Relaxed structures from a DFT study of Zr substituting for Al at the Σ9 (221)[1-10] symmetric tilt grain boundary in CsCl-type NiAl; one Zr atom per 0.25 nm² of boundary, pulled along its normal at 0 K with the lateral lattice held, 56-site bicrystal 4.0 Å across at its narrowest with boundaries 14 Å apart

They can include metastable forms, forms that only their symmetry keeps from distorting, and reference structures, such as a clean host or a free molecule. Many lattices were held, and may come from another functional. Learned potentials proposed many of the starting structures, and made any amorphous part.

A periodic cell (28 Al and 28 Ni atoms), relaxed in r2SCAN with the lattice held, which leaves a tensile stress of 7.0 GPa along z:
56
Lattice="4.0475 0 0 2.0238 6.0713 0 0 0 28.5436" pbc="T T T"
Al 4.044 4.174 0.314
Ni 2.021 0.331 1.346
Ni 4.045 2.001 1.355
Al 2.02 5.555 2.389
Al 2.021 2.656 2.811
Ni 4.045 4.135 2.831
Ni 4.044 1.558 3.815
Al 2.021 0.142 4.149
Ni 2.021 4.795 4.681
Al 4.044 3.506 5.198
Ni 2.021 2.137 5.619
Al 4.044 0.785 6.15
Ni 4.044 5.525 6.618
Al 2.021 4.175 7.12
Ni 4.045 2.822 7.61
Al 2.021 1.492 8.077
Ni 4.045 0.14 8.62
Al 4.045 4.851 9.038
Ni 2.02 3.555 9.576
Al 4.044 2.144 10.062
Ni 2.02 0.762 10.424
Al 2.02 5.63 11.244
Ni 4.043 4.166 11.404
Al 2.019 2.805 11.929
Ni 4.042 1.81 12.706
Ni 2.018 0.191 12.826
Al 4.041 3.914 13.967
Al 2.017 5.871 14.064
Al 2.017 1.898 14.585
Ni 2.016 4.071 15.626
Ni 4.04 5.741 15.618
Al 4.04 0.517 16.66
Ni 2.016 1.937 17.102
Al 4.04 3.416 17.083
Ni 2.017 4.514 18.086
Al 4.04 5.93 18.42
Ni 4.04 1.277 18.952
Al 2.016 2.566 19.47
Ni 4.04 3.935 19.891
Al 2.016 5.287 20.422
Ni 2.016 0.547 20.89
Al 4.04 1.897 21.392
Ni 2.016 3.25 21.882
Al 4.04 4.58 22.348
Ni 2.017 5.932 22.892
Al 2.017 1.22 23.31
Ni 4.042 2.516 23.848
Al 2.018 3.927 24.334
Ni 4.042 5.31 24.696
Al 4.043 0.442 25.516
Ni 2.019 1.906 25.677
Al 4.043 3.267 26.201
Ni 2.019 4.261 26.978
Ni 4.043 5.88 27.098
Al 2.02 2.158 28.239
Al 4.044 0.201 28.336

A periodic cell (28 Al and 28 Ni atoms), relaxed in r2SCAN with the lattice held, which leaves a tensile stress of 12.4 GPa along z:
56
Lattice="4.0475 0 0 2.0238 6.0713 0 0 0 29.375" pbc="T T T"
Al 4.041 4.083 0.305
Ni 2.017 0.238 1.344
Ni 4.042 1.922 1.418
Al 2.018 5.542 2.487
Al 2.019 2.585 2.874
Ni 4.042 4.082 2.926
Ni 4.043 1.536 3.961
Al 2.019 0.107 4.3
Ni 2.019 4.791 4.821
Al 4.044 3.496 5.358
Ni 2.02 2.119 5.798
Al 4.046 0.773 6.338
Ni 4.047 5.512 6.827
Al 2.024 4.167 7.324
Ni 4.048 2.816 7.811
Al 2.025 1.49 8.307
Ni 4.05 0.141 8.866
Al 4.05 4.841 9.281
Ni 2.027 3.559 9.847
Al 4.05 2.159 10.333
Ni 2.026 0.75 10.684
Al 2.027 5.68 11.609
Ni 4.051 4.21 11.706
Al 2.027 2.799 12.214
Ni 4.05 1.908 13.125
Ni 2.026 0.262 13.177
Al 4.048 4.011 14.362
Al 2.025 5.983 14.505
Al 2.025 1.999 14.992
Ni 4.049 5.845 16.032
Ni 2.024 4.16 16.105
Al 4.048 0.54 17.175
Ni 2.023 2 17.614
Al 4.047 3.497 17.562
Ni 2.023 4.545 18.649
Al 4.046 5.974 18.987
Ni 4.046 1.29 19.51
Al 2.021 2.585 20.047
Ni 4.045 3.962 20.486
Al 2.02 5.309 21.026
Ni 2.019 0.569 21.515
Al 4.042 1.914 22.013
Ni 2.017 3.265 22.498
Al 4.041 4.591 22.995
Ni 2.015 5.94 23.553
Al 2.016 1.24 23.969
Ni 4.039 2.522 24.535
Al 2.016 3.923 25.021
Ni 4.04 5.331 25.372
Al 4.039 0.402 26.296
Ni 2.015 1.872 26.394
Al 4.039 3.283 26.901
Ni 2.016 4.174 27.813
Ni 4.04 5.819 27.864
Al 2.018 2.072 29.049
Al 4.041 0.099 29.192

A periodic cell (28 Al and 28 Ni atoms), relaxed in r2SCAN with the lattice held, which leaves a tensile stress of 16.7 GPa along z:
56
Lattice="4.0475 0 0 2.0238 6.0713 0 0 0 30.2064" pbc="T T T"
Al 4.052 4.016 0.285
Ni 2.028 0.163 1.342
Ni 4.052 1.867 1.472
Al 2.027 5.537 2.584
Al 2.027 2.521 2.933
Ni 4.051 4.043 3.033
Ni 4.05 1.518 4.104
Al 2.026 0.083 4.466
Ni 2.026 4.787 4.962
Al 4.049 3.485 5.525
Ni 2.024 2.104 5.992
Al 4.048 0.758 6.523
Ni 4.048 5.498 7.043
Al 2.024 4.156 7.533
Ni 4.048 2.803 8.011
Al 2.023 1.48 8.543
Ni 4.047 0.131 9.107
Al 4.046 4.823 9.526
Ni 2.022 3.547 10.124
Al 4.045 2.156 10.596
Ni 2.021 0.731 10.951
Ni 4.044 4.227 12.003
Al 2.02 5.714 11.974
Al 2.02 2.779 12.509
Ni 2.019 0.298 13.531
Ni 4.043 1.972 13.537
Al 4.043 4.072 14.766
Al 2.019 6.059 14.939
Al 2.019 2.067 15.389
Ni 4.043 5.92 16.444
Ni 2.019 4.215 16.575
Al 4.044 0.546 17.685
Al 4.044 3.561 18.036
Ni 2.02 2.04 18.135
Ni 2.021 4.566 19.205
Al 4.045 6 19.567
Ni 4.045 1.298 20.06
Al 2.022 2.598 20.625
Ni 4.046 3.979 21.091
Al 2.022 5.326 21.622
Ni 2.022 0.585 22.145
Al 4.046 1.928 22.631
Ni 2.023 3.28 23.109
Al 4.047 4.602 23.642
Ni 2.024 5.953 24.203
Al 2.024 1.261 24.625
Ni 4.049 2.536 25.223
Al 2.026 3.927 25.694
Ni 4.05 5.353 26.05
Al 4.051 0.368 27.075
Ni 2.027 1.855 27.102
Al 4.051 3.304 27.608
Ni 2.028 4.11 28.637
Ni 4.052 5.785 28.631
Al 2.028 2.011 29.868
Al 4.052 0.024 30.041

A periodic cell (28 Al and 28 Ni atoms), relaxed in r2SCAN with the lattice held, which leaves a tensile stress of 19.7 GPa along z:
56
Lattice="4.0475 0 0 2.0238 6.0713 0 0 0 31.0378" pbc="T T T"
Al 4.049 3.963 0.253
Ni 2.025 0.101 1.345
Ni 4.049 1.828 1.516
Al 2.025 5.539 2.677
Al 2.025 2.465 2.978
Ni 4.048 4.014 3.154
Ni 4.049 1.51 4.24
Al 2.025 0.076 4.64
Ni 2.025 4.79 5.088
Al 4.049 3.483 5.691
Ni 2.026 2.102 6.199
Al 4.05 0.746 6.697
Ni 4.051 5.497 7.266
Al 2.027 4.151 7.738
Ni 4.051 2.793 8.188
Al 2.028 1.481 8.778
Ni 4.052 0.122 9.321
Al 4.052 4.807 9.762
Ni 2.029 3.54 10.406
Al 4.052 2.152 10.839
Ni 2.028 0.715 11.215
Ni 4.052 4.242 12.285
Al 2.028 5.749 12.34
Al 2.029 2.757 12.803
Ni 2.029 0.321 13.885
Ni 4.052 2.025 13.945
Al 4.053 4.117 15.186
Al 4.053 0.045 15.369
Al 2.03 2.118 15.772
Ni 4.053 5.979 16.863
Ni 2.029 4.253 17.036
Al 4.054 0.541 18.195
Al 4.054 3.615 18.5
Ni 2.03 2.067 18.673
Ni 2.03 4.571 19.759
Al 4.054 6.006 20.16
Ni 4.054 1.294 20.603
Al 2.03 2.597 21.211
Ni 4.054 3.979 21.717
Al 2.029 5.336 22.215
Ni 2.029 0.583 22.789
Al 4.053 1.93 23.256
Ni 2.029 3.288 23.707
Al 4.052 4.599 24.297
Ni 2.028 5.959 24.837
Al 2.028 1.274 25.282
Ni 4.051 2.54 25.927
Al 2.028 3.929 26.357
Ni 4.052 5.365 26.734
Ni 2.027 1.838 27.804
Al 4.051 0.331 27.859
Al 4.05 3.323 28.322
Ni 4.05 5.759 29.404
Ni 2.027 4.055 29.465
Al 2.026 1.963 30.705
Al 2.026 6.035 30.888

A periodic cell (28 Al and 28 Ni atoms), relaxed in r2SCAN with the lattice held, which leaves a tensile stress of 21.4 GPa along z:
56
Lattice="4.0475 0 0 2.0238 6.0713 0 0 0 31.8691" pbc="T T T"
Al 4.044 3.934 0.202
Ni 2.019 0.061 1.341
Ni 4.044 1.809 1.56
Al 2.02 5.553 2.758
Al 2.02 2.427 3.052
Ni 4.044 3.995 3.293
Ni 4.043 1.502 4.379
Al 2.02 0.064 4.826
Ni 2.02 4.759 5.158
Al 4.045 3.482 5.869
Ni 2.022 2.091 6.391
Al 4.047 0.717 6.859
Ni 4.049 5.499 7.523
Al 2.024 4.136 7.935
Ni 4.048 2.77 8.354
Al 2.026 1.48 9.018
Ni 4.05 0.103 9.507
Al 4.051 4.78 9.998
Ni 2.029 3.522 10.708
Al 4.052 2.13 11.066
Ni 2.027 0.688 11.482
Ni 4.053 4.242 12.553
Al 2.029 5.769 12.71
Al 2.03 2.719 13.104
Ni 2.03 0.32 14.248
Ni 4.054 2.054 14.357
Al 4.055 4.133 15.632
Al 4.055 0.074 15.795
Al 2.032 2.143 16.137
Ni 4.057 6.016 17.277
Ni 2.033 4.269 17.497
Al 4.057 0.525 18.695
Al 4.057 3.651 18.99
Ni 2.034 2.084 19.231
Ni 2.034 4.577 20.317
Al 4.057 6.015 20.763
Ni 4.057 1.319 21.096
Al 2.032 2.597 21.807
Ni 4.056 3.988 22.327
Al 2.031 5.361 22.797
Ni 2.029 0.58 23.461
Al 4.052 1.943 23.873
Ni 2.028 3.308 24.294
Al 4.05 4.599 24.955
Ni 2.026 5.976 25.445
Al 2.025 1.299 25.936
Ni 4.048 2.559 26.644
Al 2.024 3.95 27.005
Ni 4.048 5.392 27.419
Ni 2.023 1.838 28.491
Al 4.047 0.31 28.647
Al 4.046 3.359 29.041
Ni 4.045 5.758 30.182
Ni 2.021 4.024 30.293
Al 2.02 1.945 31.567
Al 2.02 6.003 31.729

A periodic cell (28 Al and 28 Ni atoms), relaxed in r2SCAN with the lattice held, which leaves a tensile stress of 22.3 GPa along z:
56
Lattice="4.0475 0 0 2.0238 6.0713 0 0 0 32.7005" pbc="T T T"
Al 4.049 3.933 0.151
Ni 2.025 0.044 1.35
Ni 4.048 1.805 1.613
Al 2.025 5.573 2.825
Al 2.025 2.415 3.167
Ni 4.049 3.982 3.432
Ni 4.049 1.488 4.527
Al 2.025 0.041 5.003
Ni 2.025 4.697 5.169
Al 4.049 3.479 6.045
Ni 2.026 2.061 6.585
Al 4.05 0.666 7.017
Ni 4.051 5.497 7.805
Al 2.027 4.11 8.142
Ni 4.05 2.731 8.493
Al 2.027 1.482 9.272
Ni 4.052 0.081 9.708
Al 4.052 4.737 10.238
Ni 2.03 3.508 11.058
Al 4.053 2.097 11.303
Ni 2.028 0.649 11.752
Ni 4.054 4.223 12.823
Al 2.03 5.763 13.07
Al 2.03 2.663 13.428
Ni 2.03 0.297 14.612
Ni 4.054 2.057 14.785
Al 4.056 4.111 16.123
Al 4.056 0.069 16.216
Al 2.033 2.136 16.498
Ni 4.057 6.026 17.697
Ni 2.034 4.264 17.961
Al 4.057 0.496 19.174
Al 4.057 3.655 19.517
Ni 2.033 2.088 19.78
Ni 2.034 4.582 20.878
Al 4.058 6.03 21.355
Ni 4.058 1.376 21.517
Al 2.034 2.591 22.398
Ni 4.057 4.01 22.938
Al 2.033 5.406 23.37
Ni 2.032 0.574 24.16
Al 4.056 1.961 24.495
Ni 2.033 3.339 24.846
Al 4.055 4.588 25.627
Ni 2.031 5.989 26.061
Al 2.03 1.333 26.592
Ni 4.053 2.563 27.413
Al 2.03 3.973 27.656
Ni 4.055 5.42 28.106
Ni 2.029 1.845 29.176
Al 4.053 0.306 29.426
Al 4.052 3.407 29.783
Ni 4.052 5.771 30.965
Ni 2.027 4.011 31.141
Al 2.026 1.958 32.48
Al 2.026 6 32.57

A periodic cell (28 Al and 28 Ni atoms), relaxed in r2SCAN with the lattice held, which leaves a tensile stress of 22.5 GPa along z:
56
Lattice="4.0475 0 0 2.0238 6.0713 0 0 0 33.1162" pbc="T T T"
Al 4.053 3.942 0.12
Ni 2.03 0.042 1.36
Ni 4.054 1.807 1.636
Al 2.031 5.586 2.858
Al 2.031 2.414 3.209
Ni 4.055 3.982 3.494
Ni 4.055 1.491 4.592
Al 2.03 0.042 5.077
Ni 2.029 4.686 5.187
Al 4.054 3.486 6.122
Ni 2.03 2.057 6.674
Al 4.054 0.653 7.09
Ni 4.054 5.503 7.925
Al 2.03 4.108 8.238
Ni 4.053 2.721 8.556
Al 2.029 1.493 9.388
Ni 4.053 0.084 9.797
Al 4.054 4.73 10.348
Ni 2.031 3.511 11.226
Al 4.055 2.095 11.411
Ni 2.03 0.648 11.877
Ni 4.055 4.232 12.937
Al 2.031 5.774 13.246
Al 2.032 2.649 13.586
Ni 2.032 0.303 14.786
Ni 4.057 2.07 15.004
Al 4.057 0.073 16.428
Al 4.056 4.097 16.402
Al 2.034 2.135 16.676
Ni 4.057 6.036 17.918
Ni 2.034 4.269 18.195
Al 4.056 0.489 19.417
Al 4.057 3.661 19.77
Ni 2.033 2.094 20.055
Ni 2.033 4.585 21.153
Al 4.057 6.033 21.638
Ni 4.057 1.389 21.744
Al 2.033 2.589 22.682
Ni 4.056 4.019 23.236
Al 2.032 5.423 23.65
Ni 2.031 0.572 24.488
Al 4.056 1.967 24.801
Ni 2.032 3.354 25.114
Al 4.056 4.581 25.949
Ni 2.032 5.99 26.361
Al 2.031 1.345 26.909
Ni 4.054 2.56 27.79
Al 2.031 3.978 27.972
Ni 4.056 5.426 28.437
Ni 2.031 1.843 29.499
Al 4.055 0.302 29.803
Al 4.054 3.426 30.148
Ni 4.055 5.773 31.344
Ni 2.03 4.007 31.562
Al 2.031 1.978 32.956
Al 2.031 6.004 32.986

A periodic cell (28 Al and 28 Ni atoms), relaxed in r2SCAN with the lattice held, which leaves a tensile stress of 22.7 GPa along z:
56
Lattice="4.0475 0 0 2.0238 6.0713 0 0 0 33.324" pbc="T T T"
Al 4.055 3.944 0.119
Ni 2.03 0.039 1.373
Ni 4.054 1.803 1.651
Al 2.032 5.585 2.877
Al 2.032 2.408 3.238
Ni 4.056 3.975 3.524
Ni 4.057 1.484 4.628
Al 2.031 0.034 5.112
Ni 2.031 4.672 5.197
Al 4.055 3.482 6.16
Ni 2.032 2.045 6.715
Al 4.056 0.638 7.126
Ni 4.057 5.498 7.984
Al 2.032 4.1 8.286
Ni 4.056 2.709 8.586
Al 2.032 1.493 9.446
Ni 4.056 0.081 9.842
Al 4.056 4.721 10.403
Ni 2.033 3.512 11.315
Al 4.056 2.09 11.467
Ni 2.031 0.642 11.938
Ni 4.055 4.232 13
Al 2.031 5.774 13.329
Al 2.031 2.637 13.665
Ni 2.031 0.301 14.873
Ni 4.055 2.071 15.106
Al 4.054 0.074 16.53
Al 4.055 4.094 16.517
Al 2.031 2.132 16.764
Ni 4.054 6.037 18.022
Ni 2.031 4.272 18.304
Al 4.053 0.486 19.534
Al 4.053 3.671 19.888
Ni 2.029 2.103 20.192
Ni 2.028 4.59 21.293
Al 4.053 6.038 21.782
Ni 4.053 1.4 21.852
Al 2.029 2.591 22.828
Ni 4.053 4.03 23.4
Al 2.029 5.438 23.793
Ni 2.029 0.574 24.66
Al 4.053 1.973 24.963
Ni 2.03 3.364 25.252
Al 4.054 4.578 26.121
Ni 2.03 5.991 26.518
Al 2.03 1.354 27.078
Ni 4.053 2.557 27.997
Al 2.03 3.982 28.144
Ni 4.056 5.431 28.612
Ni 2.031 1.843 29.683
Al 4.055 0.302 30.001
Al 4.055 3.438 30.343
Ni 4.055 5.773 31.547
Ni 2.031 4.005 31.781
Al 2.03 1.98 33.188
Al 2.032 6.003 33.203

A periodic cell (28 Al and 28 Ni atoms), relaxed in PBEsol with the lattice held, which leaves a tensile stress of 0.0 GPa along z:
56
Lattice="4.0488 0 0 2.0244 6.0731 0 0 0 27.7206" pbc="T T T"
Al 4.049 4.283 0.313
Ni 2.024 0.439 1.345
Ni 4.049 2.096 1.285
Al 2.023 5.566 2.276
Al 2.023 2.725 2.732
Ni 4.047 4.194 2.736
Ni 4.047 1.576 3.656
Al 2.023 0.175 4.006
Ni 2.023 4.796 4.53
Al 4.047 3.51 5.033
Ni 2.022 2.154 5.432
Al 4.047 0.793 5.953
Ni 4.047 5.531 6.41
Al 2.022 4.177 6.912
Ni 4.047 2.824 7.398
Al 2.022 1.489 7.836
Ni 4.046 0.133 8.363
Al 4.045 4.854 8.791
Ni 2.02 3.542 9.303
Al 4.045 2.124 9.778
Ni 2.021 0.771 10.15
Al 2.02 5.584 10.884
Ni 4.044 4.114 11.099
Al 2.02 2.802 11.641
Ni 4.044 1.716 12.31
Ni 2.019 0.115 12.464
Al 4.044 3.811 13.584
Al 2.02 5.751 13.62
Al 2.019 1.79 14.173
Ni 2.02 3.977 15.146
Ni 4.044 5.634 15.205
Al 4.045 0.507 16.136
Ni 2.02 1.879 16.597
Al 4.045 3.348 16.592
Ni 2.021 4.497 17.517
Al 4.045 5.898 17.866
Ni 4.045 1.277 18.39
Al 2.022 2.563 18.894
Ni 4.046 3.919 19.292
Al 2.022 5.28 19.814
Ni 2.022 0.542 20.27
Al 4.047 1.896 20.772
Ni 2.022 3.248 21.259
Al 4.047 4.583 21.696
Ni 2.023 5.94 22.225
Al 2.023 1.218 22.651
Ni 4.048 2.531 23.164
Al 2.024 3.949 23.639
Ni 4.048 5.302 24.011
Al 4.048 0.489 24.744
Ni 2.024 1.96 24.959
Al 4.049 3.27 25.502
Ni 2.025 4.357 26.169
Ni 4.049 5.958 26.324
Al 2.024 2.262 27.444
Al 4.049 0.322 27.481

A periodic cell (28 Al and 28 Ni atoms), relaxed in PBEsol with the lattice held, which leaves a tensile stress of 6.7 GPa along z:
56
Lattice="4.0488 0 0 2.0244 6.0731 0 0 0 28.5522" pbc="T T T"
Al 4.041 4.177 0.318
Ni 2.016 0.335 1.337
Ni 4.041 1.997 1.356
Al 2.016 5.558 2.38
Al 2.015 2.658 2.79
Ni 4.04 4.139 2.827
Ni 4.039 1.566 3.811
Al 2.015 0.145 4.147
Ni 2.016 4.798 4.674
Al 4.04 3.511 5.194
Ni 2.016 2.139 5.614
Al 4.04 0.787 6.147
Ni 4.04 5.529 6.619
Al 2.016 4.179 7.118
Ni 4.04 2.827 7.605
Al 2.017 1.498 8.072
Ni 4.042 0.145 8.62
Al 4.041 4.854 9.037
Ni 2.017 3.563 9.578
Al 4.041 2.15 10.061
Ni 2.017 0.763 10.416
Al 2.017 5.639 11.246
Ni 4.042 4.172 11.408
Al 2.017 2.809 11.931
Ni 4.041 1.818 12.715
Ni 2.017 0.205 12.818
Al 4.041 3.919 13.967
Al 2.017 5.873 14.059
Al 2.017 1.901 14.594
Ni 2.016 4.082 15.632
Ni 4.042 5.743 15.613
Al 4.042 0.522 16.656
Ni 2.017 1.94 17.103
Al 4.041 3.422 17.066
Ni 2.018 4.513 18.087
Al 4.041 5.934 18.423
Ni 4.041 1.281 18.95
Al 2.017 2.567 19.47
Ni 4.042 3.939 19.888
Al 2.017 5.291 20.423
Ni 2.017 0.55 20.896
Al 4.041 1.9 21.394
Ni 2.016 3.252 21.882
Al 4.041 4.58 22.349
Ni 2.016 5.933 22.895
Al 2.017 1.225 23.314
Ni 4.041 2.516 23.854
Al 2.017 3.929 24.337
Ni 4.042 5.316 24.691
Al 4.041 0.439 25.522
Ni 2.017 1.907 25.684
Al 4.041 3.27 26.207
Ni 2.017 4.261 26.992
Ni 4.041 5.873 27.094
Al 2.016 2.16 28.244
Al 4.041 0.205 28.335

A periodic cell (28 Al and 28 Ni atoms), relaxed in PBEsol with the lattice held, which leaves a tensile stress of 12.0 GPa along z:
56
Lattice="4.0488 0 0 2.0244 6.0731 0 0 0 29.3838" pbc="T T T"
Al 4.041 4.086 0.315
Ni 2.017 0.243 1.332
Ni 4.042 1.915 1.417
Al 2.017 5.541 2.476
Al 2.017 2.584 2.849
Ni 4.042 4.086 2.921
Ni 4.041 1.54 3.955
Al 2.017 0.109 4.301
Ni 2.018 4.791 4.814
Al 4.042 3.496 5.352
Ni 2.017 2.118 5.796
Al 4.042 0.77 6.334
Ni 4.043 5.511 6.83
Al 2.018 4.167 7.323
Ni 4.042 2.816 7.805
Al 2.018 1.49 8.306
Ni 4.043 0.141 8.867
Al 4.042 4.838 9.283
Ni 2.018 3.559 9.853
Al 4.042 2.157 10.331
Ni 2.017 0.745 10.68
Al 2.017 5.679 11.611
Ni 4.042 4.204 11.71
Al 2.017 2.798 12.223
Ni 4.041 1.899 13.131
Ni 2.016 0.265 13.168
Al 4.04 4.003 14.355
Al 2.016 5.97 14.496
Al 2.016 1.988 15.007
Ni 4.04 5.83 16.023
Ni 2.015 4.159 16.109
Al 4.04 0.533 17.168
Al 4.04 3.49 17.539
Ni 2.016 1.988 17.613
Ni 2.016 4.534 18.647
Al 4.04 5.965 18.992
Ni 4.04 1.282 19.506
Al 2.016 2.577 20.043
Ni 4.041 3.956 20.489
Al 2.016 5.304 21.025
Ni 2.016 0.563 21.522
Al 4.04 1.906 22.015
Ni 2.016 3.257 22.495
Al 4.04 4.583 22.998
Ni 2.016 5.934 23.56
Al 2.016 1.236 23.974
Ni 4.041 2.514 24.546
Al 2.016 3.917 25.023
Ni 4.041 5.329 25.371
Al 4.041 0.395 26.302
Ni 2.016 1.87 26.402
Al 4.041 3.276 26.916
Ni 2.017 4.175 27.824
Ni 4.041 5.809 27.86
Al 2.017 2.071 29.048
Al 4.041 0.104 29.188

A periodic cell (28 Al and 28 Ni atoms), relaxed in PBEsol with the lattice held, which leaves a tensile stress of 16.1 GPa along z:
56
Lattice="4.0488 0 0 2.0244 6.0731 0 0 0 30.2154" pbc="T T T"
Al 4.04 4.015 0.301
Ni 2.016 0.172 1.328
Ni 4.04 1.856 1.469
Al 2.016 5.532 2.568
Al 2.016 2.52 2.898
Ni 4.04 4.045 3.021
Ni 4.041 1.519 4.09
Al 2.016 0.085 4.464
Ni 2.016 4.787 4.945
Al 4.04 3.484 5.508
Ni 2.016 2.102 5.993
Al 4.041 0.753 6.512
Ni 4.041 5.495 7.044
Al 2.017 4.155 7.527
Ni 4.041 2.802 7.989
Al 2.017 1.481 8.539
Ni 4.041 0.129 9.101
Al 4.042 4.818 9.525
Ni 2.017 3.548 10.134
Al 4.042 2.154 10.587
Ni 2.017 0.726 10.945
Ni 4.042 4.221 12.003
Al 2.017 5.712 11.975
Al 2.018 2.777 12.52
Ni 2.017 0.299 13.518
Ni 4.042 1.957 13.542
Al 4.042 4.062 14.75
Al 2.018 6.041 14.929
Al 2.018 2.051 15.409
Ni 4.043 5.895 16.436
Ni 2.017 4.21 16.577
Al 4.042 0.534 17.677
Al 4.042 3.546 18.005
Ni 2.018 2.021 18.129
Ni 2.018 4.546 19.197
Al 4.042 5.979 19.571
Ni 4.042 1.276 20.057
Al 2.018 2.582 20.614
Ni 4.043 3.964 21.102
Al 2.017 5.312 21.621
Ni 2.017 0.571 22.146
Al 4.041 1.91 22.637
Ni 2.017 3.264 23.096
Al 4.041 4.586 23.646
Ni 2.016 5.937 24.213
Al 2.016 1.247 24.631
Ni 4.04 2.516 25.242
Al 2.016 3.912 25.694
Ni 4.041 5.34 26.052
Al 4.04 0.354 27.082
Ni 2.016 1.845 27.11
Al 4.04 3.289 27.626
Ni 2.016 4.108 28.649
Ni 4.04 5.767 28.626
Al 2.016 2.004 29.856
Al 4.04 0.025 30.036

A periodic cell (28 Al and 28 Ni atoms), relaxed in PBEsol with the lattice held, which leaves a tensile stress of 19.0 GPa along z:
56
Lattice="4.0488 0 0 2.0244 6.0731 0 0 0 31.0471" pbc="T T T"
Al 4.042 3.984 0.286
Ni 2.018 0.137 1.332
Ni 4.043 1.834 1.515
Al 2.018 5.547 2.652
Al 2.019 2.486 2.955
Ni 4.043 4.031 3.132
Ni 4.043 1.517 4.22
Al 2.018 0.085 4.636
Ni 2.019 4.785 5.042
Al 4.043 3.488 5.668
Ni 2.019 2.101 6.204
Al 4.044 0.734 6.677
Ni 4.044 5.497 7.288
Al 2.02 4.151 7.735
Ni 4.044 2.787 8.143
Al 2.02 1.488 8.784
Ni 4.045 0.119 9.312
Al 4.046 4.796 9.768
Ni 2.022 3.55 10.458
Al 4.046 2.144 10.832
Ni 2.021 0.705 11.216
Ni 4.046 4.221 12.297
Al 2.022 5.73 12.338
Al 2.022 2.744 12.832
Ni 2.022 0.307 13.875
Ni 4.046 1.987 13.956
Al 4.047 4.09 15.156
Al 4.047 0.003 15.357
Al 2.023 2.081 15.81
Ni 4.047 5.928 16.855
Ni 2.022 4.232 17.039
Al 4.047 0.518 18.175
Al 4.046 3.579 18.481
Ni 2.022 2.035 18.656
Ni 2.022 4.549 19.745
Al 4.047 5.981 20.161
Ni 4.046 1.283 20.564
Al 2.022 2.577 21.193
Ni 4.047 3.965 21.727
Al 2.022 5.332 22.201
Ni 2.021 0.567 22.816
Al 4.046 1.915 23.258
Ni 2.022 3.278 23.668
Al 4.045 4.578 24.308
Ni 2.02 5.947 24.836
Al 2.02 1.27 25.293
Ni 4.044 2.517 25.98
Al 2.02 3.923 26.357
Ni 4.044 5.361 26.741
Ni 2.02 1.844 27.822
Al 4.044 0.336 27.862
Al 4.044 3.322 28.356
Ni 4.043 5.759 29.399
Ni 2.019 4.079 29.479
Al 2.018 1.975 30.68
Al 6.067 6.062 30.881

A periodic cell (28 Al and 28 Ni atoms), relaxed in PBEsol with the lattice held, which leaves a tensile stress of 20.5 GPa along z:
56
Lattice="4.0488 0 0 2.0244 6.0731 0 0 0 31.8787" pbc="T T T"
Al 4.042 3.991 0.273
Ni 2.018 0.145 1.326
Ni 4.043 1.842 1.563
Al 2.019 5.582 2.697
Al 2.019 2.48 3.046
Ni 4.043 4.029 3.225
Ni 4.043 1.511 4.353
Al 2.019 0.065 4.8
Ni 2.019 4.708 5.01
Al 4.045 3.494 5.832
Ni 2.02 2.076 6.387
Al 4.045 0.679 6.82
Ni 4.046 5.507 7.606
Al 2.021 4.129 7.93
Ni 4.045 2.752 8.265
Al 2.022 1.501 9.046
Ni 4.047 0.097 9.511
Al 4.047 4.748 10.026
Ni 2.024 3.544 10.841
Al 4.048 2.11 11.082
Ni 2.023 0.663 11.494
Ni 4.048 4.192 12.607
Al 2.023 5.713 12.697
Al 2.023 2.678 13.17
Ni 2.023 0.275 14.234
Ni 4.048 1.971 14.374
Al 4.047 4.071 15.567
Al 2.023 6.06 15.77
Al 2.024 2.067 16.206
Ni 4.048 5.913 17.256
Ni 2.024 4.215 17.497
Al 4.048 0.474 18.629
Al 4.048 3.578 18.982
Ni 2.023 2.029 19.158
Ni 2.023 4.548 20.291
Al 4.048 5.995 20.738
Ni 4.048 1.357 20.932
Al 2.023 2.563 21.771
Ni 4.047 3.984 22.328
Al 2.021 5.382 22.759
Ni 2.02 0.548 23.556
Al 4.045 1.928 23.872
Ni 2.022 3.305 24.201
Al 4.045 4.553 24.992
Ni 2.021 5.959 25.454
Al 2.02 1.311 25.971
Ni 4.043 2.512 26.793
Al 2.019 3.948 27.029
Ni 4.044 5.396 27.439
Al 4.043 0.345 28.644
Ni 2.019 1.866 28.556
Al 4.044 3.38 29.118
Ni 4.043 5.782 30.181
Ni 2.019 4.087 30.321
Al 2.018 1.986 31.512
Al 6.067 6.071 31.717

A periodic cell (28 Al and 28 Ni atoms), relaxed in PBEsol with the lattice held, which leaves a tensile stress of 21.5 GPa along z:
56
Lattice="4.0488 0 0 2.0244 6.0731 0 0 0 32.7103" pbc="T T T"
Al 4.041 4.004 0.24
Ni 2.018 0.155 1.325
Ni 4.043 1.856 1.592
Al 2.019 5.617 2.745
Al 2.019 2.472 3.108
Ni 4.044 4.025 3.321
Ni 4.044 1.514 4.48
Al 2.018 0.06 4.943
Ni 2.018 4.673 5.015
Al 4.043 3.504 5.991
Ni 2.018 2.054 6.584
Al 4.043 0.637 6.973
Ni 4.044 5.516 7.884
Al 2.019 4.115 8.147
Ni 4.042 2.721 8.404
Al 2.019 1.516 9.316
Ni 4.044 0.09 9.732
Al 4.044 4.712 10.286
Ni 2.021 3.541 11.224
Al 4.044 2.086 11.361
Ni 2.018 0.628 11.786
Ni 4.044 4.175 12.927
Al 2.019 5.704 13.073
Al 2.02 2.626 13.521
Ni 2.021 0.247 14.614
Ni 4.045 1.96 14.795
Al 4.046 4.055 16.003
Al 2.021 6.05 16.195
Al 2.022 2.054 16.595
Ni 4.045 5.903 17.679
Ni 2.021 4.202 17.946
Al 4.045 0.441 19.099
Al 4.045 3.586 19.462
Ni 2.021 2.032 19.673
Ni 2.02 4.543 20.835
Al 4.046 5.998 21.297
Ni 4.046 1.385 21.367
Al 2.021 2.553 22.346
Ni 4.045 4.004 22.939
Al 2.021 5.421 23.327
Ni 2.019 0.542 24.24
Al 4.045 1.943 24.503
Ni 2.021 3.337 24.757
Al 4.044 4.542 25.671
Ni 2.019 5.967 26.087
Al 2.019 1.347 26.642
Ni 4.042 2.517 27.581
Al 2.018 3.972 27.717
Ni 4.043 5.43 28.141
Ni 2.018 1.884 29.283
Al 4.042 0.354 29.429
Al 4.042 3.432 29.877
Ni 4.042 5.81 30.969
Ni 2.018 4.098 31.152
Al 2.017 2.003 32.359
Al 4.042 0.008 32.552
